Relaxed point defects in Cs2CoTe3O12 (R-3m)

Each is one defect in a periodic cell, named by the atoms that it adds and removes. Nearby atoms may have rearranged, and its site needn't be the most stable one. Unless it was free, the lattice is the bulk crystal's, which may come from another functional.

One O vacancy (Co4Cs8O47Te12), relaxed in r2SCAN+U:
71
Lattice="7.1837 -4.1703 5.6857 7.1837 4.1703 -5.6857 0 -4.2172 22.7092" pbc="T T T"
O 7.355 1.673 -1.134
O 8.618 0.813 0.931
O 5.88 0.881 0.964
O 10.869 0.473 2.245
O 3.592 0.515 2.291
O 1.498 -0.768 2.828
Te 9.056 1.018 2.758
Te 5.459 1.058 2.803
O 5.802 -0.812 3.213
O 8.649 -0.821 3.23
O 7.268 1.629 3.226
O 13.022 -0.794 3.279
O 7.221 -2.578 4.6
O 9.46 1.221 4.595
O 5.049 1.285 4.594
Cs 3.669 -2.102 5.009
Cs 10.819 -2.075 4.973
Cs 7.154 0.029 6.269
O 6.121 -3.162 6.777
O 9.316 -1.42 7.934
O 2.291 -1.313 7.999
O 12.184 -1.268 8.029
O 5.14 -1.25 8.203
Te 5.454 -3.122 8.52
Te 3.655 -0.022 8.54
Te 10.755 -0.022 8.485
Te 9.107 -3.115 8.787
O 7.294 -2.624 9.131
O 10.58 -0.597 10.235
O 4.973 -2.984 10.33
O 3.567 -0.548 10.355
O 9.511 -3.173 10.54
Cs 7.218 0.003 10.719
Co 3.592 -2.146 11.316
Co 10.84 -2.147 11.426
Cs 7.15 -4.217 12.076
O 3.556 -3.758 12.336
O 2.161 -1.399 12.298
O 4.981 -1.395 12.316
O 11.018 -3.732 12.442
O 9.392 -1.387 12.41
O 7.152 -1.695 13.795
Te 5.349 -1.071 14.134
Te 8.98 -1.105 14.197
O 2.145 -2.938 14.592
O 4.93 -2.917 14.647
O 9.39 -2.966 14.666
O 12.181 -2.883 14.771
O 5.594 -0.771 15.96
O 8.534 -0.835 16.005
Cs 7.175 -4.226 16.331
Co 7.049 -0.106 16.865
Cs 3.555 -2.233 17.623
Cs 10.815 -2.141 17.656
O 7.032 -1.683 17.941
O 4.978 -5.397 18.066
O 8.528 -3.422 19.24
O 12.991 -3.409 19.324
O 7.156 -5.83 19.397
O 1.406 -3.427 19.36
O 5.707 -3.36 19.466
Te 7.159 -2.142 19.741
Te 8.951 -5.251 19.79
Te 5.371 -5.229 19.879
O 10.726 -4.608 20.175
O 3.583 -4.677 20.395
O 8.578 -4.994 21.628
O 5.849 -4.941 21.694
Co 7.242 -4.176 22.649
O 7.239 -5.788 23.681
Te 7.217 -6.304 25.495
